Relaxed structures from a DFT study of a Si vacancy near the interface of SiO2 on Si(110)

They can include metastable forms and reference structures, such as a clean host or a free molecule. Learned potentials proposed many of the starting structures, and made any amorphous part.

A periodic cell (H6O73Si151), relaxed in r2SCAN:
230
Lattice="10.8886 0 0 0 11.5491 0 -0.1241 0.8352 31.0585" pbc="T T T"
Si 1.52 4.133 0.532
Si 1.503 0.353 0.621
Si 7.929 2.198 0.637
Si 7.966 6.123 0.635
Si 2.867 6.083 0.698
Si 1.443 7.937 0.688
Si 2.73 9.908 0.723
Si 2.907 2.24 0.773
Si 8.067 9.968 0.824
Si 6.629 0.252 0.859
Si 6.676 4.176 0.853
Si 6.691 8.074 0.869
Si 9.509 2.256 2.435
Si 0.032 4.174 2.438
Si 0.018 0.353 2.505
Si 9.522 6.099 2.455
Si -0.002 8.016 2.566
Si 9.545 9.965 2.638
Si 4.072 6.096 2.717
Si 3.996 9.938 2.716
Si 5.347 0.305 2.787
Si 4.052 2.264 2.797
Si 5.405 4.176 2.789
Si 5.388 8.048 2.793
Si 8.191 2.264 4.449
Si 1.295 0.349 4.523
Si 1.287 4.201 4.484
Si 8.194 6.113 4.469
Si 6.825 0.338 4.596
Si 2.636 2.276 4.627
Si 6.842 4.191 4.603
Si 2.655 6.117 4.575
Si 1.296 8.033 4.551
Si 6.833 8.042 4.622
Si 2.637 9.964 4.605
Si 8.191 9.967 4.585
Si 9.506 2.278 6.411
Si 10.856 4.214 6.443
Si 5.427 0.351 6.495
Si 10.86 0.355 6.477
Si 4.066 2.284 6.494
Si 5.43 4.211 6.488
Si 4.063 6.132 6.475
Si 9.49 6.139 6.451
Si -0.024 8.046 6.502
Si 5.431 8.059 6.52
Si 4.053 9.979 6.501
Si 9.514 9.976 6.531
Si 8.112 2.295 8.315
Si 1.359 0.368 8.398
Si 6.769 0.355 8.424
Si 2.721 2.288 8.412
Si 1.364 4.222 8.364
Si 6.769 4.222 8.407
Si 2.742 6.147 8.421
Si 8.114 6.159 8.386
Si 1.358 8.056 8.424
Si 2.711 9.989 8.449
Si 6.75 8.097 8.474
Si 8.145 9.992 8.457
Si 9.485 2.298 10.204
Si -0.032 0.397 10.308
Si 4.071 2.277 10.333
Si -0.02 4.219 10.269
Si 5.438 4.204 10.344
Si 9.506 6.145 10.286
Si 5.433 0.346 10.367
Si 4.124 6.173 10.352
Si -0.005 8.062 10.353
Si 9.538 9.997 10.375
Si 5.433 8.147 10.45
Si 3.967 10.05 10.454
Si 8.197 2.247 12.164
Si 2.659 2.3 12.212
Si 6.817 4.171 12.247
Si 1.376 4.272 12.175
Si 8.15 6.123 12.213
Si 2.741 6.176 12.239
Si 1.343 8.087 12.304
Si 6.845 11.86 12.266
Si 1.034 0.607 12.404
Si 6.884 8.12 12.362
Si 8.355 10.044 12.419
Si 2.515 10.133 12.406
Si 9.859 2.029 13.811
Si 4.039 2.163 14.104
Si 0.002 4.13 14.063
Si 5.424 4.078 14.147
Si 4.124 6.068 14.141
Si 9.507 6.064 14.114
Si 5.418 8.022 14.22
Si 4.005 9.93 14.249
Si 5.433 11.826 14.154
Si 0.029 7.954 14.255
Si 9.796 10.019 14.466
Si 8.454 2.037 15.827
Si 2.582 1.94 15.929
Si 1.452 4.004 15.909
Si 1.03 11.515 15.934
Si 6.92 3.942 15.951
Si 2.756 5.936 16.034
Si 8.076 5.984 15.961
Si 6.859 11.814 16.027
Si 8.111 9.842 16.117
Si 1.341 7.823 16.205
Si 6.713 7.934 16.19
Si 2.636 9.799 16.2
Si 0.187 4.122 17.825
Si 9.479 5.842 17.8
Si 4.04 2.037 17.863
Si 9.696 2.225 17.863
Si 5.506 3.922 17.874
Si 4.116 5.84 17.927
Si 5.489 11.726 17.95
Si 10.664 7.866 18.022
Si 9.382 9.867 18.05
Si -0.065 11.697 18.028
Si 5.282 7.852 18.146
Si 4.003 9.909 18.153
O 8.595 2.636 19.029
H 3.212 2.109 19.104
O 8.521 5.384 19.075
O 6.343 3.9 19.312
O 1.016 4.291 19.255
O 3.247 5.698 19.318
O 0.95 11.541 19.32
O 6.432 11.647 19.302
O 8.512 9.973 19.451
Si 7.928 3.983 19.646
O 6.075 7.619 19.59
O 3.214 10.248 19.58
Si 1.971 5.225 20.178
Si 0.346 7.844 20.278
Si 1.813 10.614 20.332
Si 7.388 10.786 20.279
O 1.187 6.526 20.727
O 1.094 9.219 20.716
H 9.95 7.827 21.001
Si 6.064 8.131 21.117
O 6.568 9.671 21.118
O 8.274 3.99 21.207
O 8.046 11.838 21.314
O 2.457 4.395 21.462
O 1.916 11.414 21.727
O 4.583 8.133 21.786
O 6.952 7.152 22.073
O 3.104 2.023 22.402
O 4.933 3.921 22.35
Si 3.343 3.616 22.534
Si 8.709 4.525 22.656
O 9.159 6.09 22.721
Si 7.678 0.776 22.813
O 6.58 1.951 22.82
Si 2.064 0.919 22.947
O 9.948 3.659 23.201
Si 8.091 7.203 23.242
O 0.689 1.634 23.421
Si 6.067 3.37 23.381
Si 4.427 8.271 23.394
O 8.408 8.802 23.41
O 7.356 4.334 23.544
O 9.018 1.22 23.574
O 7.011 11.099 23.589
O 3.19 9.226 23.758
Si 10.193 2.249 23.961
O 4.11 6.806 24.023
O 5.809 8.858 24.02
H 0.36 9.474 23.989
O 2.928 4.005 24.06
Si 7.223 9.635 24.191
O 2.64 11.697 24.249
O 5.345 3.263 24.836
O 7.83 6.788 24.805
O 0.784 9.838 24.768
Si 2.365 10.185 24.771
Si 3.89 3.769 25.354
O 10.113 2.516 25.566
Si 3.595 6.665 25.557
O 1.999 6.941 25.64
O 7.598 9.834 25.752
O 10.27 7.137 25.911
O 9.059 4.859 26.125
O 3.981 5.197 26.12
Si 8.8 6.454 26.065
H 6.74 12.2 26.236
O 3.266 2.642 26.312
O 2.859 9.999 26.302
O 4.362 7.816 26.385
Si 9.461 3.421 26.744
Si 0.789 7.044 26.704
Si 6.792 10.836 26.761
O 5.312 10.256 26.938
Si 4.074 9.257 27.068
O 8.126 2.788 27.421
O 8.107 7.031 27.406
O 1.365 1.298 27.588
Si 2.643 2.268 27.742
O 0.862 5.756 27.661
O 1.008 8.294 27.695
O 10.48 3.572 27.999
O 7.481 10.835 28.224
O 9.858 12.018 28.357
O 2.176 3.629 28.494
O 9.685 9.413 28.53
Si 0.793 4.466 28.6
O 3.861 8.909 28.636
O 3.728 1.481 28.655
O 7.373 4.96 28.716
Si 7.445 3.361 28.777
Si 7.41 6.56 28.779
Si 0.533 12.118 28.763
O 5.92 2.848 28.856
O 5.904 7.155 28.876
Si 0.363 9.174 28.865
O 1.111 10.612 28.934
Si 8.927 10.797 28.896
Si 4.762 8.014 29.646
Si 4.798 2.073 29.71
O 8.294 2.927 30.102
O 8.293 7.004 30.081
O 0.664 1.338 30.187
O 0.563 4.881 30.151
O 0.488 8.514 30.335
O 3.766 7.022 30.453
O 8.835 10.907 30.501
O 5.525 0.919 30.578
H 3.551 10.742 30.643
O 4.007 3.067 30.712
O 5.516 9.024 30.656
H 5.591 5.067 30.782

A periodic cell (H6O73Si151), relaxed in r2SCAN:
230
Lattice="10.8886 0 0 0 11.5491 0 -0.1241 0.8352 31.0585" pbc="T T T"
Si 1.53 4.108 0.545
Si 7.931 2.168 0.646
Si 7.952 6.094 0.646
Si 1.501 0.322 0.651
Si 2.874 6.061 0.683
Si 1.436 7.904 0.688
Si 2.722 9.875 0.734
Si 2.908 2.206 0.789
Si 8.069 9.93 0.822
Si 6.633 0.216 0.852
Si 6.671 4.14 0.866
Si 6.676 8.047 0.866
Si 0.033 4.124 2.45
Si 0.018 0.304 2.55
Si 9.507 2.205 2.458
Si 9.513 6.046 2.463
Si -0.006 7.962 2.569
Si 9.543 9.914 2.642
Si 4.074 6.046 2.71
Si 3.989 9.893 2.724
Si 5.348 0.255 2.783
Si 4.049 2.21 2.815
Si 5.402 4.122 2.805
Si 5.381 8.002 2.794
Si 8.189 2.195 4.477
Si 1.287 4.132 4.496
Si 8.184 6.045 4.478
Si 1.29 0.285 4.589
Si 6.818 0.273 4.597
Si 6.835 4.119 4.624
Si 2.66 6.047 4.575
Si 1.297 7.965 4.553
Si 6.827 7.978 4.622
Si 2.634 9.901 4.617
Si 8.186 9.905 4.582
Si 2.636 2.208 4.651
Si 10.845 4.124 6.448
Si 5.427 0.276 6.502
Si 4.053 2.196 6.529
Si 9.5 2.191 6.452
Si 5.435 4.115 6.521
Si 4.066 6.043 6.482
Si 9.489 6.051 6.451
Si 5.43 7.978 6.524
Si 10.852 7.968 6.495
Si 4.05 9.904 6.509
Si 9.507 9.9 6.527
Si 10.859 0.275 6.573
Si 6.775 0.271 8.427
Si 8.149 2.186 8.391
Si 1.335 4.116 8.372
Si 6.779 4.112 8.446
Si 2.697 6.041 8.396
Si 8.127 6.051 8.389
Si 1.346 7.971 8.409
Si 2.697 9.902 8.449
Si 8.15 9.907 8.447
Si 2.694 2.19 8.451
Si 6.771 7.984 8.462
Si 1.329 0.271 8.56
Si 9.526 2.177 10.319
Si -0.018 4.115 10.301
Si 4.043 6.045 10.326
Si 9.526 6.05 10.286
Si -0.006 7.978 10.338
Si 5.406 11.816 10.341
Si 4.04 2.182 10.37
Si 5.402 4.116 10.357
Si 5.392 7.971 10.379
Si 4.029 9.909 10.387
Si 9.529 9.905 10.37
Si 0.01 11.819 10.607
Si 8.128 2.183 12.198
Si 1.343 4.12 12.226
Si 6.799 4.141 12.242
Si 2.691 6.05 12.246
Si 8.173 6.046 12.202
Si 6.786 11.794 12.232
Si 2.693 2.185 12.311
Si 1.341 7.986 12.281
Si 6.784 7.952 12.275
Si 8.14 9.868 12.251
Si 2.695 9.912 12.355
Si 1.348 11.837 12.749
Si 9.491 2.147 14.074
Si 4.142 2.217 14.133
Si -0.02 4.058 14.132
Si 4.085 6.061 14.137
Si 9.511 6.057 14.125
Si 5.434 11.816 14.149
Si 5.452 4.135 14.154
Si 5.45 7.949 14.209
Si -0.022 8.027 14.197
Si 4.101 9.862 14.234
Si 9.453 9.937 14.17
Si 1.369 11.836 15.602
Si 1.487 4.082 15.945
Si 2.794 2.134 16.019
Si 8.223 2.173 16.004
Si 6.806 4.085 16.049
Si 8.093 6.033 15.989
Si 2.722 6.051 16.028
Si 8.048 9.88 16.031
Si 1.315 7.968 16.143
Si 2.683 9.904 16.123
Si 6.785 11.844 16.058
Si 6.702 7.946 16.193
Si 0.001 11.791 17.71
Si 0.204 4.19 17.843
Si 9.516 5.912 17.798
Si 9.687 2.312 17.857
Si 9.43 9.964 17.882
Si 4.103 2.148 17.996
Si 5.472 4.065 18.001
Si 4.042 5.951 17.97
Si 10.665 7.952 17.965
Si 5.468 11.787 17.994
Si 5.278 7.914 18.134
Si 4.004 9.971 18.125
O 1.025 11.566 19.002
O 8.672 2.695 19.114
O 8.613 5.454 19.112
H 3.207 2.177 19.191
O 0.985 4.355 19.305
O 3.12 5.9 19.328
O 8.635 10.205 19.316
O 6.436 11.698 19.325
O 6.412 4.034 19.366
O 3.199 10.265 19.549
O 6.107 7.662 19.558
Si 8 4.062 19.687
Si 1.892 5.355 20.214
Si 0.265 7.965 20.237
Si 1.764 10.712 20.179
Si 7.481 10.866 20.231
O 1.006 9.357 20.62
O 1.057 6.632 20.748
H 9.846 7.974 20.92
Si 6.143 8.178 21.086
O 6.746 9.678 21.053
O 8.318 4.062 21.249
O 8.094 11.91 21.302
O 2.448 4.56 21.493
O 1.82 11.596 21.527
O 4.66 8.223 21.755
O 6.992 7.188 22.068
O 3.049 2.123 22.325
O 4.917 3.985 22.349
Si 3.32 3.703 22.521
Si 8.724 4.584 22.704
Si 7.678 0.836 22.791
Si 2.02 0.986 22.832
O 6.573 2.008 22.778
O 9.19 6.145 22.765
O 9.955 3.722 23.265
Si 8.112 7.257 23.257
O 0.667 1.675 23.397
Si 6.059 3.418 23.365
Si 4.459 8.313 23.361
O 8.42 8.853 23.426
O 7 11.148 23.547
O 8.987 1.29 23.597
O 7.348 4.383 23.558
O 3.196 9.235 23.711
Si 10.19 2.287 23.976
O 4.131 6.842 23.981
O 5.823 8.904 24.022
O 2.913 4.039 24.062
O 2.647 11.72 24.088
Si 7.231 9.698 24.177
O 0.772 10.026 24.564
H 0.35 9.17 24.668
Si 2.37 10.236 24.679
O 5.333 3.278 24.817
O 7.85 6.835 24.823
Si 3.885 3.793 25.345
Si 3.612 6.696 25.516
O 10.134 2.527 25.587
O 2.008 6.963 25.622
O 7.61 9.913 25.734
O 10.297 7.169 25.925
O 9.089 4.885 26.134
O 3.994 5.232 26.093
Si 8.82 6.479 26.075
O 2.874 10.037 26.218
H 6.739 0.712 26.274
O 3.258 2.675 26.314
O 4.37 7.852 26.343
Si 0.822 7.038 26.717
Si 9.476 3.44 26.753
Si 6.794 10.884 26.762
O 5.313 10.298 26.916
Si 4.074 9.295 27.021
O 8.137 2.808 27.427
O 8.13 7.04 27.423
O 1.368 1.311 27.611
Si 2.652 2.277 27.746
O 0.897 5.758 27.673
O 1.04 8.308 27.683
O 10.49 3.588 28.011
O 7.487 10.837 28.224
O 9.863 12.018 28.375
O 2.191 3.631 28.516
O 9.704 9.413 28.506
O 3.745 1.479 28.639
Si 0.809 4.466 28.617
O 3.868 8.93 28.593
O 7.366 4.962 28.72
Si 7.452 3.364 28.788
Si 7.407 6.562 28.782
Si 0.539 12.12 28.782
O 5.932 2.841 28.874
O 5.9 7.159 28.857
Si 0.38 9.176 28.86
O 1.124 10.614 28.938
Si 8.934 10.786 28.893
Si 4.751 8.023 29.614
Si 4.808 2.052 29.713
O 8.305 2.928 30.11
O 8.28 6.996 30.093
O 0.659 1.321 30.217
O 0.568 4.877 30.164
O 0.495 8.499 30.322
O 3.743 7.032 30.415
O 8.841 10.861 30.501
O 5.533 0.887 30.566
O 5.507 9.011 30.646
O 4.008 3.025 30.729
H 3.541 10.715 30.651
H 5.58 5.033 30.799

A periodic cell (H6O73Si151), relaxed in r2SCAN:
230
Lattice="10.8886 0 0 0 11.5491 0 -0.1241 0.8352 31.0585" pbc="T T T"
Si 1.522 4.134 0.533
Si 1.5 0.354 0.618
Si 7.93 2.203 0.631
Si 7.966 6.127 0.634
Si 2.867 6.086 0.692
Si 1.44 7.939 0.696
Si 2.727 9.91 0.722
Si 2.908 2.24 0.77
Si 6.676 4.18 0.85
Si 8.066 9.97 0.823
Si 6.631 0.256 0.856
Si 6.69 8.077 0.869
Si 9.508 2.259 2.432
Si 0.033 4.176 2.438
Si 0.017 0.356 2.504
Si 9.521 6.101 2.455
Si -0.003 8.018 2.572
Si 9.545 9.968 2.636
Si 4.071 6.098 2.713
Si 3.995 9.94 2.713
Si 5.348 0.307 2.784
Si 4.052 2.265 2.795
Si 5.404 4.178 2.786
Si 5.387 8.05 2.792
Si 8.19 2.266 4.446
Si 1.294 0.351 4.521
Si 1.286 4.202 4.483
Si 8.193 6.114 4.468
Si 6.824 0.339 4.593
Si 2.635 2.278 4.625
Si 6.84 4.192 4.601
Si 2.655 6.118 4.572
Si 1.296 8.035 4.554
Si 6.832 8.043 4.62
Si 2.637 9.966 4.603
Si 8.19 9.969 4.583
Si 9.504 2.278 6.409
Si 10.854 4.214 6.441
Si 9.489 6.139 6.45
Si 5.426 0.351 6.493
Si 10.859 0.356 6.476
Si 4.064 2.284 6.493
Si 5.429 4.211 6.486
Si 4.062 6.132 6.473
Si -0.025 8.046 6.502
Si 5.43 8.059 6.518
Si 4.053 9.979 6.499
Si 9.512 9.976 6.53
Si 8.11 2.294 8.313
Si 1.357 0.367 8.396
Si 6.768 0.354 8.422
Si 2.719 2.287 8.41
Si 1.363 4.221 8.363
Si 6.767 4.221 8.405
Si 2.74 6.146 8.419
Si 8.112 6.158 8.384
Si 1.357 8.056 8.423
Si 2.709 9.989 8.447
Si 6.748 8.097 8.473
Si 8.144 9.991 8.455
Si 9.483 2.297 10.202
Si -0.034 0.396 10.306
Si 4.07 2.276 10.331
Si -0.022 4.218 10.267
Si 5.435 4.203 10.342
Si 9.504 6.144 10.285
Si 5.431 0.344 10.365
Si 4.122 6.172 10.35
Si -0.007 8.061 10.352
Si 5.432 8.146 10.449
Si 9.536 9.996 10.374
Si 3.965 10.049 10.453
Si 8.194 2.246 12.162
Si 2.657 2.299 12.209
Si 6.814 4.17 12.245
Si 1.375 4.271 12.172
Si 8.148 6.122 12.211
Si 2.739 6.176 12.237
Si 1.341 8.086 12.303
Si 6.843 11.859 12.264
Si 1.031 0.608 12.402
Si 6.883 8.12 12.361
Si 8.355 10.044 12.419
Si 2.512 10.132 12.403
Si 9.857 2.031 13.807
Si 4.036 2.162 14.102
Si 0 4.13 14.06
Si 5.42 4.077 14.144
Si 4.121 6.067 14.141
Si 9.505 6.064 14.112
Si 5.416 8.022 14.219
Si 4.002 9.93 14.247
Si 5.43 11.826 14.151
Si 0.026 7.954 14.254
Si 9.797 10.02 14.468
Si 8.453 2.038 15.823
Si 2.576 1.939 15.924
Si 6.918 3.941 15.946
Si 1.448 4.003 15.907
Si 1.021 11.512 15.927
Si 2.751 5.935 16.034
Si 8.073 5.984 15.959
Si 6.861 11.815 16.021
Si 8.11 9.842 16.117
Si 1.335 7.822 16.206
Si 6.711 7.934 16.19
Si 2.631 9.799 16.197
Si 0.183 4.123 17.823
Si 9.473 5.842 17.798
Si 4.036 2.037 17.857
Si 9.694 2.226 17.86
Si 5.501 3.921 17.868
Si 4.112 5.839 17.927
Si 5.489 11.728 17.94
Si 10.658 7.864 18.023
Si -0.065 11.698 18.025
Si 5.278 7.852 18.144
Si 4.004 9.913 18.144
Si 9.379 9.868 18.052
O 8.592 2.635 19.026
H 3.21 2.109 19.1
O 8.515 5.382 19.072
O 6.338 3.896 19.306
O 1.013 4.293 19.252
O 3.249 5.691 19.32
O 0.959 11.548 19.308
O 6.428 11.646 19.295
O 8.509 9.977 19.452
Si 7.922 3.981 19.642
O 6.064 7.62 19.591
O 3.228 10.265 19.573
Si 1.968 5.226 20.177
Si 0.349 7.851 20.279
Si 1.823 10.622 20.323
Si 7.382 10.788 20.278
O 1.186 6.528 20.724
O 1.115 9.221 20.688
H 9.958 7.844 21.009
Si 6.054 8.133 21.118
O 6.562 9.672 21.116
O 8.262 3.988 21.205
O 8.031 11.846 21.313
O 2.446 4.395 21.463
O 1.93 11.425 21.712
O 4.573 8.138 21.789
O 6.94 7.152 22.074
O 3.101 2.027 22.41
O 4.923 3.93 22.354
Si 3.334 3.619 22.536
Si 8.701 4.526 22.651
O 9.15 6.092 22.712
Si 7.666 0.782 22.813
O 6.566 1.955 22.823
Si 2.055 0.918 22.942
O 9.941 3.664 23.199
Si 8.084 7.205 23.236
O 0.681 1.64 23.409
Si 6.058 3.377 23.382
Si 4.415 8.274 23.396
O 8.394 8.803 23.409
O 7.35 4.338 23.544
O 9.002 1.231 23.575
O 6.999 11.103 23.588
O 3.175 9.219 23.77
Si 10.187 2.251 23.954
O 4.102 6.807 24.025
O 5.798 8.861 24.022
O 2.918 4.013 24.062
Si 7.213 9.639 24.187
O 2.63 11.706 24.251
H 0.333 9.121 24.643
O 0.747 9.986 24.627
O 5.337 3.276 24.839
O 7.843 6.789 24.805
Si 2.344 10.195 24.761
Si 3.879 3.774 25.354
O 10.113 2.52 25.561
Si 3.594 6.671 25.561
O 1.995 6.964 25.653
O 7.59 9.836 25.748
O 10.284 7.168 25.915
O 9.095 4.876 26.134
O 3.961 5.201 26.126
Si 8.812 6.465 26.065
H 6.743 12.208 26.233
O 3.26 2.644 26.312
O 2.837 9.975 26.293
O 4.369 7.815 26.389
Si 9.467 3.423 26.741
Si 0.794 7.03 26.73
Si 6.784 10.842 26.753
O 5.296 10.274 26.917
Si 4.069 9.261 27.058
O 8.12 2.804 27.409
O 8.119 7.039 27.407
O 1.366 1.288 27.589
Si 2.644 2.259 27.741
O 0.859 5.731 27.659
O 1.004 8.278 27.722
O 10.479 3.552 28.005
O 7.471 10.833 28.218
O 9.852 12.016 28.351
O 2.175 3.615 28.503
O 9.677 9.413 28.525
Si 0.79 4.445 28.609
O 3.865 8.921 28.63
O 3.733 1.475 28.651
O 7.368 4.969 28.71
Si 7.441 3.369 28.77
Si 7.413 6.568 28.777
Si 0.527 12.115 28.762
O 5.918 2.853 28.851
O 5.909 7.168 28.872
Si 0.351 9.172 28.88
O 1.102 10.608 28.939
Si 8.917 10.797 28.89
Si 4.763 8.024 29.642
Si 4.801 2.072 29.706
O 8.292 2.935 30.094
O 8.296 7.007 30.08
O 0.657 1.338 30.185
O 0.559 4.876 30.153
O 3.763 7.031 30.445
O 0.467 8.52 30.352
O 8.828 10.907 30.495
O 5.531 0.92 30.572
H 3.547 10.743 30.64
O 4.007 3.064 30.709
O 5.515 9.031 30.655
H 5.59 5.073 30.778

A periodic cell (H6O73Si151, charge +1, net moment 1 μB), relaxed in r2SCAN:
230
Lattice="10.8886 0 0 0 11.5491 0 -0.1241 0.8352 31.0585" pbc="T T T"
Si 1.531 4.101 0.536
Si 1.504 0.317 0.633
Si 7.931 2.161 0.632
Si 7.956 6.086 0.638
Si 2.874 6.053 0.676
Si 1.439 7.899 0.679
Si 2.725 9.869 0.718
Si 6.636 0.21 0.844
Si 2.91 2.2 0.777
Si 8.072 9.924 0.814
Si 6.674 4.134 0.855
Si 6.682 8.039 0.86
Si 9.509 2.201 2.442
Si 0.034 4.119 2.439
Si 0.02 0.299 2.529
Si 9.518 6.042 2.453
Si -0.003 7.957 2.56
Si 9.547 9.909 2.631
Si 4.077 6.042 2.701
Si 3.993 9.887 2.708
Si 5.35 0.25 2.775
Si 4.053 2.206 2.804
Si 5.404 4.117 2.793
Si 5.383 7.997 2.785
Si 8.191 2.193 4.458
Si 1.29 4.13 4.482
Si 8.188 6.042 4.463
Si 1.302 7.963 4.541
Si 1.295 0.282 4.561
Si 6.822 0.27 4.586
Si 2.637 2.206 4.637
Si 6.84 4.117 4.609
Si 2.661 6.044 4.563
Si 6.831 7.975 4.61
Si 2.637 9.898 4.6
Si 8.189 9.901 4.569
Si 9.504 2.192 6.43
Si 10.849 4.126 6.434
Si 9.492 6.052 6.437
Si 5.428 0.275 6.489
Si 10.859 0.273 6.535
Si 4.057 2.198 6.511
Si 5.436 4.117 6.502
Si 4.068 6.043 6.467
Si 5.43 7.976 6.507
Si 10.86 7.964 6.484
Si 4.055 9.903 6.49
Si 9.513 9.896 6.511
Si 6.776 0.271 8.414
Si 2.7 2.194 8.433
Si 8.144 2.19 8.361
Si 1.342 4.121 8.358
Si 6.78 4.116 8.424
Si 2.714 6.038 8.39
Si 8.126 6.054 8.371
Si 1.355 7.967 8.4
Si 6.767 7.987 8.445
Si 2.705 9.899 8.432
Si 8.146 9.903 8.424
Si 1.342 0.272 8.501
Si 9.525 2.19 10.279
Si -0.016 4.125 10.284
Si 5.422 4.103 10.346
Si 4.067 6.045 10.323
Si 9.517 6.053 10.27
Si -0.004 7.971 10.325
Si 9.527 9.895 10.341
Si 5.415 11.815 10.336
Si 4.045 2.181 10.353
Si 5.402 7.979 10.372
Si 4.026 9.916 10.379
Si -0.009 11.818 10.507
Si 8.155 2.16 12.178
Si 1.351 4.139 12.202
Si 6.808 4.131 12.25
Si 8.167 6.044 12.19
Si 2.713 6.055 12.235
Si 8.158 9.878 12.236
Si 6.789 11.791 12.24
Si 2.683 2.194 12.288
Si 1.342 7.978 12.266
Si 6.787 7.963 12.277
Si 2.675 9.915 12.344
Si 1.307 11.854 12.59
Si 4.115 2.201 14.128
Si 9.479 2.301 14.08
Si 0.02 4.123 14.131
Si 4.092 6.059 14.138
Si 9.488 6.052 14.119
Si 5.424 11.812 14.148
Si 5.445 4.114 14.155
Si 0.005 7.95 14.201
Si 5.444 7.96 14.211
Si 9.43 9.775 14.188
Si 4.074 9.87 14.232
Si 1.293 11.847 15.719
Si 2.762 2.134 16.015
Si 8.241 2.149 16.023
Si 1.484 4.099 15.97
Si 6.807 4.072 16.047
Si 8.087 6.024 15.991
Si 2.737 6.055 16.037
Si 6.786 11.83 16.048
Si 2.644 9.907 16.117
Si 8.054 9.869 16.065
Si 6.696 7.942 16.199
Si 1.309 7.953 16.166
Si 9.501 5.909 17.813
Si -0.028 11.789 17.813
Si 9.678 2.312 17.897
Si 0.194 4.191 17.867
Si 9.422 9.945 17.93
Si 4.09 2.136 17.988
Si 5.468 4.05 18.003
Si 4.047 5.942 17.977
Si 10.666 7.939 17.996
Si 5.464 11.777 17.987
Si 5.271 7.909 18.145
Si 3.981 9.97 18.119
O 8.639 2.703 19.121
O 8.573 5.458 19.107
O 1 11.576 19.089
H 3.198 2.159 19.185
O 0.984 4.352 19.317
O 3.125 5.879 19.329
O 8.598 10.158 19.344
O 6.431 11.687 19.312
O 6.386 4.026 19.378
O 3.188 10.264 19.542
O 6.091 7.68 19.568
Si 7.974 4.07 19.706
Si 1.904 5.338 20.232
Si 1.773 10.7 20.231
Si 0.276 7.948 20.274
Si 7.454 10.857 20.251
O 1.018 9.338 20.65
O 1.074 6.617 20.766
H 9.852 7.955 20.944
Si 6.12 8.179 21.107
O 6.698 9.69 21.073
O 8.314 4.076 21.257
O 8.079 11.91 21.299
O 2.463 4.535 21.496
O 1.862 11.567 21.577
O 4.636 8.208 21.766
O 6.989 7.19 22.067
O 3.075 2.111 22.344
O 4.931 3.987 22.361
Si 3.338 3.693 22.539
Si 8.729 4.589 22.717
Si 7.684 0.837 22.799
O 6.586 2.014 22.786
O 9.189 6.151 22.766
Si 2.045 0.983 22.869
O 9.964 3.721 23.257
Si 8.108 7.261 23.262
O 0.684 1.682 23.398
Si 6.069 3.42 23.382
Si 4.446 8.312 23.376
O 8.413 8.857 23.424
O 9.007 1.284 23.581
O 7.357 4.385 23.573
O 7.004 11.152 23.555
O 3.188 9.239 23.727
Si 10.201 2.287 23.974
O 4.127 6.839 23.992
O 5.818 8.907 24.015
O 2.922 4.036 24.073
O 2.657 11.726 24.133
Si 7.225 9.7 24.183
O 0.766 10.04 24.574
H 0.329 9.198 24.718
Si 2.365 10.236 24.705
O 5.34 3.277 24.831
O 7.847 6.837 24.825
Si 3.892 3.791 25.359
Si 3.614 6.692 25.53
O 10.136 2.526 25.583
O 2.01 6.958 25.629
O 7.598 9.908 25.741
O 10.298 7.166 25.922
O 9.09 4.882 26.127
O 3.999 5.229 26.107
Si 8.821 6.476 26.074
O 2.86 10.023 26.241
H 6.733 0.71 26.279
O 3.264 2.669 26.322
O 4.374 7.851 26.351
Si 9.474 3.436 26.748
Si 0.82 7.03 26.719
Si 6.785 10.883 26.769
O 5.302 10.301 26.924
Si 4.071 9.289 27.033
O 8.133 2.803 27.414
O 8.134 7.035 27.423
O 1.366 1.301 27.602
Si 2.649 2.267 27.748
O 0.893 5.747 27.671
O 1.036 8.297 27.688
O 10.483 3.579 28.011
O 7.479 10.833 28.23
O 9.859 12.011 28.366
O 2.184 3.618 28.521
O 9.698 9.406 28.504
O 3.737 1.467 28.646
Si 0.804 4.457 28.614
O 3.865 8.92 28.603
O 7.363 4.954 28.719
Si 7.45 3.356 28.776
Si 7.41 6.554 28.778
Si 0.534 12.113 28.772
O 5.931 2.829 28.865
O 5.904 7.154 28.858
Si 0.372 9.168 28.859
O 1.117 10.607 28.94
Si 8.931 10.781 28.888
Si 4.754 8.012 29.616
Si 4.808 2.043 29.707
O 8.304 2.917 30.1
O 8.286 6.987 30.089
O 0.656 1.318 30.206
O 0.563 4.87 30.163
O 0.486 8.493 30.323
O 3.751 7.017 30.418
O 8.847 10.859 30.498
O 5.532 0.879 30.564
O 5.507 9.002 30.649
H 3.548 10.706 30.639
O 4.016 3.022 30.727
H 5.579 5.03 30.791
